Relaxed structures from a DFT study of a vacancy of Al next to a vacancy of O in Al2O3 (R-3c)

They can include metastable forms and reference structures, such as a clean host or a free molecule. Learned potentials proposed many of the starting structures, and made any amorphous part.

A periodic cell (Al151O227, charge +1, net moment 2 μB), relaxed in r2SCAN:
378
Lattice="4.7594 8.2436 12.996 -4.7594 8.2436 -12.996 -11.8986 6.8697 8.664" pbc="T T T"
Al -4.76 8.247 -11.079
Al -7.143 9.618 -10.592
O -4.035 6.983 -9.75
O -4.031 9.509 -9.748
Al -9.516 10.989 -8.905
Al -4.767 8.246 -8.428
O -3.115 5.616 -7.587
O -3.115 8.136 -7.583
O -5.491 9.729 -7.58
O -8.063 10.99 -7.579
O -3.304 10.992 -7.583
O -10.246 12.253 -7.579
Al -7.14 9.616 -6.741
Al -2.394 6.877 -6.259
Al -9.519 10.988 -6.254
Al -4.762 10.989 -6.256
O -4.035 6.758 -5.417
O -6.414 8.353 -5.412
O -8.599 9.616 -5.409
O -3.839 9.616 -5.416
O -6.413 10.877 -5.412
O -8.788 12.472 -5.41
O -4.033 12.473 -5.415
O -10.966 13.732 -5.407
Al -2.388 4.12 -4.554
Al -4.761 8.245 -4.576
Al -11.897 12.363 -4.571
Al -7.14 12.361 -4.572
Al -2.38 12.365 -4.568
Al -4.76 5.496 -4.092
Al -7.139 9.616 -4.091
Al -2.381 9.618 -4.091
Al -14.28 13.747 -4.095
Al -9.516 13.737 -4.085
Al -4.765 13.733 -4.086
O -3.111 5.387 -3.251
O -5.487 6.979 -3.252
O -3.302 8.243 -3.251
O -8.063 8.243 -3.241
O -10.249 9.503 -3.235
O -5.489 9.505 -3.248
O -7.87 11.095 -3.239
O -3.11 11.099 -3.249
O -10.439 12.362 -3.239
O -5.687 12.36 -3.246
O -12.625 13.624 -3.245
O -7.87 13.623 -3.241
O -3.126 13.621 -3.239
O -15.005 15.227 -3.246
O -10.246 15.223 -3.244
Al -7.132 6.868 -2.42
Al -2.38 6.87 -2.407
Al -9.516 10.991 -2.407
Al -4.759 10.99 -2.408
Al -11.901 15.115 -2.412
Al -7.138 15.111 -2.404
Al -2.42 15.115 -2.375
Al -2.377 4.122 -1.916
Al -4.752 8.243 -1.93
Al -11.903 12.373 -1.926
Al -7.139 12.367 -1.922
Al -2.383 12.362 -1.927
Al -14.281 16.492 -1.929
O -1.462 2.775 -1.052
O -4.03 4.01 -1.086
O -1.649 5.612 -1.084
O -3.837 6.869 -1.085
O -6.406 8.127 -1.092
O -1.651 8.134 -1.085
O -8.799 9.717 -1.052
O -4.033 9.728 -1.082
O -10.973 10.986 -1.07
O -6.221 10.992 -1.078
O -1.46 10.991 -1.085
O -8.791 12.246 -1.07
O -13.559 12.261 -1.093
O -4.035 12.251 -1.079
O -11.171 13.849 -1.078
O -6.414 13.848 -1.076
O -1.664 13.838 -1.065
O -13.356 15.12 -1.086
O -8.598 15.112 -1.078
O -3.852 15.114 -1.074
O -11.168 16.378 -1.081
Al -7.119 9.618 -0.254
Al -14.286 13.754 -0.251
Al -4.746 5.49 -0.244
Al -2.378 9.618 -0.244
Al -9.52 13.743 -0.241
Al -4.762 13.739 -0.235
Al 0.002 2.738 0.241
Al -7.108 6.849 0.216
Al -2.376 6.87 0.24
Al -9.517 10.997 0.249
Al -4.752 10.995 0.243
Al -0.004 10.999 0.237
Al -11.899 15.126 0.234
Al -7.141 15.113 0.246
Al -2.375 15.126 0.247
O -12.641 10.942 1.029
O -0.924 1.375 1.088
O -3.112 2.636 1.088
O -5.49 4.234 1.081
O -0.721 4.235 1.083
O -3.298 5.494 1.081
O -5.481 6.757 1.08
O -0.727 6.76 1.079
O -7.81 8.347 1.063
O -3.107 8.355 1.082
O -5.676 9.621 1.087
O -0.922 9.62 1.081
O -7.88 10.859 1.107
O -3.108 10.88 1.085
O -10.254 12.472 1.089
O -5.495 12.47 1.089
O -0.73 12.48 1.084
O -8.066 13.733 1.088
O -3.306 13.742 1.085
O -12.829 13.761 1.077
O -10.251 14.999 1.087
O -5.495 14.999 1.091
O -0.729 15.003 1.086
O -12.631 16.603 1.08
O -7.872 16.599 1.086
O -3.113 16.599 1.088
O -10.444 17.863 1.083
O -10.47 9.584 1.152
Al -9.389 8.244 1.832
Al -2.376 4.117 1.92
Al -4.751 8.24 1.923
Al -0.004 8.244 1.917
Al -11.903 12.436 1.919
Al -7.141 12.365 1.931
Al -2.381 12.369 1.921
Al -14.284 16.489 1.922
Al -9.519 16.489 1.926
Al -4.761 16.486 1.927
Al -12.04 9.795 2.275
Al -4.754 5.493 2.405
Al -0.003 5.494 2.403
Al -7.118 9.622 2.412
Al -2.382 9.619 2.405
Al -9.51 13.74 2.413
Al -4.763 13.739 2.412
Al -0.009 13.746 2.398
Al -11.907 17.851 2.398
Al -7.14 17.859 2.412
O -1.653 2.86 3.249
O 0.923 4.125 3.249
O -6.416 5.393 3.241
O -1.652 5.384 3.246
O -4.034 6.983 3.248
O 0.725 6.982 3.24
O -1.462 8.244 3.248
O -8.889 9.436 3.239
O 0.724 9.509 3.243
O -11.192 11.08 3.236
O -1.656 11.103 3.249
O -8.61 12.344 3.25
O -13.358 12.365 3.238
O 0.916 12.367 3.241
O -11.17 13.623 3.249
O -1.655 13.628 3.25
O -13.55 15.224 3.247
O -10.979 16.488 3.247
O -13.55 17.75 3.246
O -11.16 19.344 3.246
O -3.84 4.123 3.25
O -8.872 7.024 3.265
O -6.234 8.241 3.252
O -4.036 9.504 3.25
O -6.422 11.091 3.262
O -3.844 12.363 3.252
O -6.419 13.618 3.253
O -8.791 15.222 3.252
O -4.036 15.222 3.254
O -6.221 16.485 3.253
O -1.462 16.488 3.25
O -4.034 17.748 3.252
O -8.791 17.752 3.252
Al -0.003 2.747 4.088
Al -7.117 6.858 4.107
Al -2.38 6.864 4.09
Al -9.542 10.968 4.089
Al -4.757 10.991 4.098
Al -0.01 10.991 4.08
Al -11.903 15.119 4.094
Al -7.139 15.111 4.094
Al -2.383 15.116 4.089
Al -9.518 19.24 4.102
Al -2.381 4.119 4.571
Al -4.749 8.243 4.581
Al -0.013 8.241 4.564
Al -11.912 12.369 4.583
Al -7.149 12.359 4.58
Al -2.383 12.369 4.572
Al -9.518 16.488 4.576
Al -4.762 16.487 4.576
Al -9.436 8.178 4.733
O -0.732 4.008 5.414
O -7.853 5.612 5.411
O -3.105 5.605 5.415
O 1.645 5.605 5.412
O -5.664 6.864 5.419
O -0.923 6.867 5.413
O -7.803 8.132 5.437
O -3.103 8.133 5.417
O 1.64 8.133 5.389
O -10.269 9.685 5.362
O -5.478 9.729 5.42
O -0.725 9.733 5.413
O -12.822 11.006 5.42
O -8.071 10.965 5.406
O -3.298 10.993 5.419
O 1.463 11.002 5.408
O -10.252 12.234 5.407
O -5.494 12.25 5.419
O -0.728 12.257 5.411
O -7.874 13.843 5.416
O -3.112 13.85 5.418
O -12.629 13.854 5.412
O -10.442 15.109 5.411
O -5.686 15.11 5.418
O -0.927 15.115 5.414
O -12.628 16.377 5.412
O -7.87 16.372 5.42
O -3.113 16.375 5.419
O -10.248 17.97 5.415
O -5.491 17.971 5.419
O -12.823 19.238 5.41
O -8.059 19.234 5.417
O -10.246 20.491 5.418
O -10.35 6.878 5.487
Al -4.748 5.489 6.26
Al -0.014 5.488 6.257
Al -11.906 9.621 6.275
Al -7.112 9.629 6.281
Al -2.375 9.616 6.259
Al -9.524 13.736 6.254
Al -4.762 13.738 6.257
Al -0.006 13.746 6.253
Al -11.902 17.868 6.251
Al -7.14 17.86 6.258
Al 2.358 6.823 6.732
Al -2.377 6.871 6.743
Al -9.511 10.993 6.746
Al -4.748 10.994 6.745
Al -0.005 11.006 6.728
Al -11.899 15.117 6.741
Al -7.141 15.112 6.743
Al -2.383 15.113 6.739
Al -9.522 19.236 6.743
Al -7.116 6.863 6.766
O -1.463 5.491 7.583
O 0.714 6.748 7.578
O -8.755 6.756 7.611
O -4.025 6.757 7.586
O -11.166 8.364 7.582
O -6.396 8.358 7.594
O -1.644 8.356 7.583
O -8.595 9.613 7.571
O -3.83 9.618 7.585
O 0.927 9.611 7.578
O -11.159 10.886 7.569
O -6.405 10.882 7.584
O -1.643 10.88 7.58
O -8.784 12.476 7.578
O -4.029 12.477 7.585
O 0.733 12.475 7.577
O -10.975 13.738 7.575
O -6.218 13.739 7.586
O -1.458 13.738 7.58
O -8.79 15.001 7.584
O -4.032 15.001 7.587
O -11.17 16.6 7.579
O -6.411 16.596 7.587
O -8.597 17.861 7.583
O -11.173 19.126 7.58
O -6.408 19.121 7.587
O -8.782 20.716 7.582
O -10.975 21.989 7.566
Al -9.53 8.238 8.417
Al -4.749 8.243 8.43
Al 0.008 8.239 8.434
Al -11.897 12.363 8.42
Al -7.137 12.366 8.427
Al -2.377 12.365 8.422
Al -9.522 16.488 8.417
Al -4.76 16.487 8.421
Al -11.894 20.629 8.408
Al -7.137 9.614 8.918
Al -2.374 9.615 8.907
Al -9.518 13.741 8.905
Al -4.758 13.74 8.907
Al -7.139 17.859 8.905
Al 2.471 9.589 8.956
O -10.245 9.51 9.747
O -0.726 9.507 9.747
O -7.866 11.106 9.747
O -3.105 11.102 9.745
O 1.66 11.099 9.74
O -10.436 12.368 9.744
O -0.919 12.364 9.746
O -10.246 15.226 9.748
O -10.248 17.752 9.744
O -10.442 20.614 9.739
O -0.732 6.979 9.75
O -8.059 8.249 9.752
O -3.299 8.243 9.751
O 1.45 8.243 9.753
O -5.485 9.508 9.753
O -5.68 12.37 9.755
O -7.868 13.631 9.756
O -3.108 13.629 9.75
O -5.489 15.224 9.759
O -8.059 16.488 9.756
O -7.865 19.342 9.754
Al -9.521 10.993 10.584
Al -4.755 10.991 10.586
Al 0.013 10.989 10.584
Al -7.142 15.113 10.591
Al -9.526 19.243 10.568
Al -4.757 8.243 11.075
Al -0.007 8.249 11.079
Al -7.139 12.367 11.076
Al -2.369 12.357 11.067
Al -9.529 16.487 11.062
Al -4.755 16.482 11.068
O -1.654 8.132 11.917
O 3.105 8.131 11.91
O -8.79 9.735 11.911
O -4.029 9.729 11.916
O 0.73 9.731 11.914
O -6.216 10.995 11.914
O -1.455 10.989 11.913
O -8.787 12.264 11.919
O -4.021 12.251 11.91
O -1.648 13.848 11.913
O -6.409 13.861 11.935
O -8.593 15.128 11.931
O -3.845 15.113 11.932
O -6.406 16.376 11.934
O -8.796 17.968 11.915
Al -7.141 9.62 12.747
Al 2.393 9.612 12.743
Al -9.532 13.746 12.747
Al -4.751 13.718 12.742
Al -7.148 17.861 12.694
Al -2.376 9.618 12.757
Al -9.528 10.988 13.23
Al -4.756 10.983 13.235
Al 0.004 10.986 13.238
Al -9.552 19.26 13.206
Al -7.146 15.117 13.256
O -0.925 9.617 14.082
O -7.873 10.879 14.072
O -3.111 10.884 14.081
O -5.488 12.488 14.056
O -8.065 13.755 14.105
O -3.311 13.759 14.089
O -7.856 16.612 14.142
O -5.524 15.045 14.162
Al -7.154 12.35 14.898
Al -2.375 12.362 14.922
Al -9.554 16.487 14.905
Al -4.746 13.742 15.407
O -1.65 11.106 16.246
O -8.604 12.359 16.245
O -3.83 12.37 16.245
O -6.351 13.457 16.236
O -8.982 15.227 16.24
O -8.77 17.755 16.238
Al -7.158 12.423 17.589
Al -2.374 12.36 17.576
O -7.919 13.774 18.507
O -7.88 16.443 18.474
Al -4.755 13.732 19.264
Al -7.126 15.138 19.565

A periodic cell (Al151O227, net moment 1 μB), relaxed in r2SCAN:
378
Lattice="4.7594 8.2436 12.996 -4.7594 8.2436 -12.996 -11.8986 6.8697 8.664" pbc="T T T"
Al -4.753 8.239 -11.059
Al -7.132 9.611 -10.569
O -4.03 6.981 -9.758
O -4.032 9.509 -9.756
Al -9.518 10.994 -8.903
Al -4.757 8.218 -8.4
O -3.1 5.607 -7.595
O -3.077 8.158 -7.635
O -5.485 9.725 -7.58
O -8.061 10.991 -7.581
O -3.3 10.993 -7.579
O -10.247 12.256 -7.585
Al -7.133 9.612 -6.735
Al -2.378 6.872 -6.281
Al -9.514 10.99 -6.256
Al -4.752 10.971 -6.242
O -3.978 6.822 -5.535
O -6.413 8.353 -5.411
O -8.597 9.619 -5.415
O -3.834 9.606 -5.409
O -6.409 10.881 -5.416
O -8.788 12.48 -5.418
O -4.032 12.475 -5.412
O -10.972 13.742 -5.418
Al -2.496 4.185 -4.599
Al -4.728 8.103 -4.594
Al -11.896 12.365 -4.575
Al -7.138 12.359 -4.574
Al -2.379 12.361 -4.573
Al -7.113 9.604 -4.092
Al -2.394 9.611 -4.102
Al -14.276 13.738 -4.089
Al -9.518 13.741 -4.093
Al -4.756 13.734 -4.093
O -10.247 9.503 -3.25
O -7.865 11.101 -3.251
O -10.436 12.366 -3.253
O -12.62 13.63 -3.258
O -7.869 13.632 -3.251
O -15.003 15.225 -3.253
O -10.239 15.235 -3.253
O -2.964 5.369 -3.211
O -5.519 7.109 -3.209
O -8.066 8.238 -3.247
O -3.29 8.25 -3.244
O -5.493 9.528 -3.232
O -3.105 11.107 -3.247
O -5.681 12.371 -3.244
O -3.107 13.631 -3.248
Al -7.116 6.87 -2.425
Al -2.385 6.891 -2.415
Al -9.515 10.99 -2.412
Al -4.754 10.994 -2.405
Al -11.897 15.114 -2.411
Al -7.147 15.113 -2.412
Al -2.344 4.14 -1.924
Al -4.76 8.254 -1.927
Al -11.897 12.366 -1.926
Al -7.137 12.363 -1.925
Al -2.377 12.362 -1.924
Al -14.279 16.483 -1.92
O -1.464 2.742 -1.076
O -4.043 3.989 -1.128
O -3.831 6.866 -1.084
O -1.647 8.133 -1.078
O -8.789 9.726 -1.083
O -4.03 9.73 -1.074
O -10.973 10.992 -1.086
O -6.218 10.997 -1.074
O -1.457 10.99 -1.082
O -13.543 12.255 -1.095
O -8.787 12.255 -1.085
O -4.028 12.252 -1.081
O -1.645 13.847 -1.082
O -11.16 13.854 -1.093
O -6.408 13.856 -1.086
O -13.344 15.111 -1.097
O -8.592 15.12 -1.087
O -3.831 15.092 -1.077
O -11.161 16.384 -1.09
O -1.636 5.606 -1.046
O -6.418 8.126 -1.048
Al -4.749 5.498 -0.263
Al -7.142 9.625 -0.238
Al -2.377 9.617 -0.24
Al -14.282 13.732 -0.241
Al -9.519 13.739 -0.244
Al -4.759 13.726 -0.234
Al 0.008 2.751 0.249
Al -7.147 6.891 0.246
Al -2.371 6.867 0.24
Al -9.524 10.992 0.241
Al -4.758 10.987 0.244
Al 0 10.991 0.242
Al -11.899 15.112 0.237
Al -7.138 15.11 0.241
Al -2.373 15.1 0.25
O -0.917 1.374 1.087
O -3.102 2.641 1.086
O -5.494 4.234 1.07
O -0.722 4.23 1.095
O -3.306 5.482 1.073
O -5.492 6.749 1.07
O -0.725 6.759 1.096
O -3.109 8.349 1.085
O -7.881 8.358 1.091
O -10.444 9.62 1.083
O -5.685 9.617 1.088
O -0.922 9.615 1.083
O -12.629 10.878 1.081
O -7.872 10.881 1.083
O -3.11 10.876 1.085
O -10.247 12.479 1.081
O -5.49 12.477 1.082
O -0.729 12.475 1.081
O -12.805 13.741 1.072
O -8.06 13.741 1.079
O -3.303 13.734 1.085
O -10.244 15.006 1.075
O -5.488 15.006 1.078
O -0.725 15.001 1.082
O -12.619 16.605 1.076
O -7.868 16.608 1.071
O -3.1 16.593 1.091
O -10.436 17.863 1.079
Al -2.37 4.124 1.935
Al -4.76 8.242 1.919
Al 0.001 8.246 1.929
Al -9.531 8.255 1.93
Al -11.905 12.367 1.924
Al -7.141 12.366 1.921
Al -2.377 12.361 1.929
Al -14.28 16.479 1.921
Al -9.521 16.486 1.923
Al -4.754 16.481 1.926
Al -4.756 5.497 2.403
Al 0.003 5.497 2.415
Al -11.92 9.627 2.419
Al -7.144 9.618 2.409
Al -2.379 9.616 2.409
Al -9.524 13.74 2.405
Al -4.756 13.738 2.413
Al 0.001 13.737 2.415
Al -11.904 17.86 2.409
Al -7.142 17.862 2.407
O -3.84 4.122 3.245
O -6.41 5.385 3.241
O -8.793 6.98 3.249
O -4.031 6.979 3.245
O -6.22 8.24 3.245
O 0.72 9.505 3.248
O -11.169 11.102 3.249
O -6.415 11.102 3.246
O -1.655 11.098 3.246
O -13.349 12.368 3.245
O -8.599 12.367 3.246
O -3.841 12.36 3.243
O 0.925 12.363 3.236
O -11.165 13.631 3.248
O -6.412 13.631 3.245
O -1.655 13.624 3.239
O -13.532 15.234 3.233
O -8.788 15.229 3.241
O -4.033 15.231 3.244
O -10.971 16.491 3.246
O -6.22 16.492 3.239
O -1.458 16.486 3.25
O -13.548 17.756 3.246
O -8.788 17.758 3.239
O -4.035 17.756 3.241
O -11.169 19.347 3.247
O -1.651 2.859 3.254
O 0.923 4.121 3.253
O -1.652 5.384 3.251
O 0.728 6.98 3.255
O -10.981 8.247 3.251
O -1.462 8.241 3.255
O -8.793 9.507 3.253
O -4.033 9.504 3.252
Al 0.004 2.738 4.098
Al -7.141 6.869 4.089
Al -2.38 6.868 4.092
Al -9.528 10.996 4.09
Al -4.76 10.997 4.079
Al -0.004 11.006 4.092
Al -11.902 15.114 4.086
Al -7.143 15.116 4.086
Al -2.371 15.108 4.097
Al -9.521 19.235 4.091
Al -2.375 4.119 4.581
Al -9.522 8.245 4.575
Al -4.762 8.244 4.569
Al -0.002 8.247 4.577
Al -11.918 12.361 4.568
Al -7.15 12.366 4.567
Al -2.364 12.375 4.582
Al -9.523 16.488 4.572
Al -4.759 16.49 4.571
Al -11.898 20.608 4.576
O -0.729 4.008 5.418
O -7.866 5.607 5.411
O -3.108 5.608 5.414
O 1.651 5.605 5.418
O -10.44 6.87 5.416
O -5.68 6.87 5.412
O -0.923 6.87 5.422
O -7.869 8.131 5.413
O -3.114 8.133 5.421
O 1.65 8.128 5.416
O -10.25 9.727 5.419
O -5.494 9.727 5.413
O -0.741 9.721 5.426
O -12.809 10.983 5.425
O -8.067 10.992 5.413
O -3.305 10.997 5.426
O 1.463 10.962 5.378
O -0.731 12.242 5.408
O -10.254 12.253 5.415
O -5.504 12.251 5.404
O -12.618 13.857 5.42
O -7.875 13.853 5.41
O -3.152 13.853 5.379
O -10.438 15.117 5.413
O -5.695 15.121 5.407
O -0.941 15.108 5.409
O -12.629 16.379 5.411
O -7.872 16.381 5.41
O -3.122 16.383 5.415
O -10.247 17.975 5.411
O -5.492 17.975 5.408
O -12.818 19.237 5.416
O -8.059 19.237 5.41
O -10.245 20.499 5.411
Al -4.781 13.747 6.231
Al -4.757 5.496 6.254
Al 0 5.486 6.257
Al -11.897 9.609 6.262
Al -7.151 9.616 6.252
Al -2.387 9.617 6.252
Al -9.526 13.739 6.253
Al -11.9 17.858 6.254
Al -7.139 17.864 6.255
Al 0.003 13.74 6.456
Al -7.136 6.871 6.739
Al -2.374 6.872 6.743
Al 2.378 6.871 6.74
Al -9.525 10.994 6.738
Al -4.786 10.981 6.716
Al 0.004 10.992 6.716
Al -11.9 15.115 6.736
Al -7.151 15.12 6.737
Al -2.379 15.117 6.724
Al -9.52 19.235 6.74
O 0.738 12.397 7.511
O -1.555 13.723 7.495
O -1.458 5.499 7.586
O -8.786 6.76 7.578
O -4.024 6.766 7.581
O 0.73 6.754 7.584
O -11.17 8.353 7.583
O -6.404 8.359 7.578
O -1.648 8.373 7.591
O -8.599 9.617 7.578
O -3.83 9.642 7.591
O 0.92 9.601 7.572
O -11.169 10.877 7.59
O -6.42 10.881 7.577
O -1.635 10.919 7.633
O -8.794 12.477 7.58
O -4.097 12.476 7.561
O -10.975 13.742 7.584
O -6.235 13.746 7.578
O -8.793 15.005 7.582
O -4.046 14.996 7.584
O -11.169 16.599 7.58
O -6.41 16.6 7.579
O -8.596 17.862 7.578
O -11.168 19.123 7.578
O -6.407 19.125 7.577
O -8.786 20.721 7.575
O -10.973 21.981 7.579
Al -2.458 12.435 8.261
Al -9.517 8.241 8.424
Al 0.015 8.242 8.413
Al -4.75 8.25 8.417
Al -11.888 12.369 8.433
Al -7.148 12.368 8.416
Al -9.521 16.49 8.424
Al -4.756 16.494 8.418
Al -11.893 20.606 8.427
Al -7.142 9.619 8.898
Al -2.356 9.643 8.908
Al 2.387 9.631 8.885
Al -9.519 13.745 8.905
Al -4.776 13.752 8.891
Al -7.139 17.861 8.905
O -0.73 6.987 9.747
O -8.054 8.247 9.742
O -3.289 8.265 9.747
O -10.241 9.507 9.746
O -5.476 9.519 9.735
O -7.862 11.106 9.746
O -5.665 12.369 9.745
O -7.864 13.627 9.748
O -3.024 13.582 9.734
O -8.058 16.486 9.745
O -10.246 17.749 9.744
O -7.864 19.347 9.741
O -10.437 20.608 9.741
O 1.46 8.246 9.756
O -0.707 9.531 9.762
O 1.629 11.091 9.758
O -3.013 11.171 9.759
O -10.436 12.367 9.75
O -10.247 15.225 9.75
O -5.482 15.216 9.755
Al 2.393 6.864 10.589
Al -9.518 10.989 10.592
Al -4.778 10.988 10.584
Al -7.142 15.118 10.592
Al -9.515 19.236 10.592
Al 0.143 10.819 10.725
Al -4.758 8.244 11.066
Al 0.005 8.176 11.076
Al -7.148 12.369 11.074
Al -9.524 16.493 11.075
Al -4.754 16.485 11.071
Al -2.51 12.372 11.166
O -1.432 11.026 11.844
O -1.645 8.139 11.908
O 3.114 8.124 11.917
O -8.79 9.729 11.91
O -4.019 9.75 11.89
O -6.223 10.988 11.909
O -8.792 12.255 11.915
O -4.09 12.261 11.935
O -1.623 13.805 11.852
O -6.419 13.852 11.917
O -8.6 15.116 11.915
O -3.829 15.091 11.903
O -6.407 16.375 11.915
O -8.785 17.973 11.906
O 0.74 9.665 11.969
Al -2.379 9.615 12.746
Al -7.146 9.613 12.754
Al 2.413 9.598 12.783
Al -9.523 13.74 12.758
Al -4.789 13.764 12.779
Al -7.144 17.868 12.757
Al -9.522 10.99 13.241
Al -7.153 15.122 13.241
Al -9.534 19.245 13.249
Al -4.78 10.993 13.25
Al 0.012 10.999 13.298
O -3.101 10.893 14.05
O -0.926 9.626 14.066
O -7.866 10.883 14.076
O -5.494 12.482 14.088
O -8.062 13.741 14.081
O -3.298 13.741 14.065
O -5.494 15.006 14.081
O -7.87 16.599 14.083
Al -7.147 12.366 14.926
Al -2.384 12.373 14.925
Al -9.524 16.493 14.916
Al -4.766 13.742 15.415
O -1.65 11.106 16.234
O -8.598 12.367 16.246
O -3.837 12.366 16.238
O -6.412 13.63 16.249
O -8.788 15.223 16.247
O -8.806 17.759 16.256
Al -7.141 15.115 17.089
Al -2.379 12.366 17.571
O -7.864 13.85 18.412
O -7.871 16.374 18.415
Al -4.757 13.739 19.253
Al -7.135 15.109 19.738
